Relaxed crystal structures

IrZn2 (Cmcm), relaxed in PBEsol:
{"group": "Cmcm", "cell": {"a": 2.955, "b": 13.141, "c": 4.162}, "sites": [["Ir", "4c", 0, 0.1051, 0.25], ["Zn", "4c", 0, 0.4376, 0.25], ["Zn", "4c", 0, 0.7694, 0.25]]}
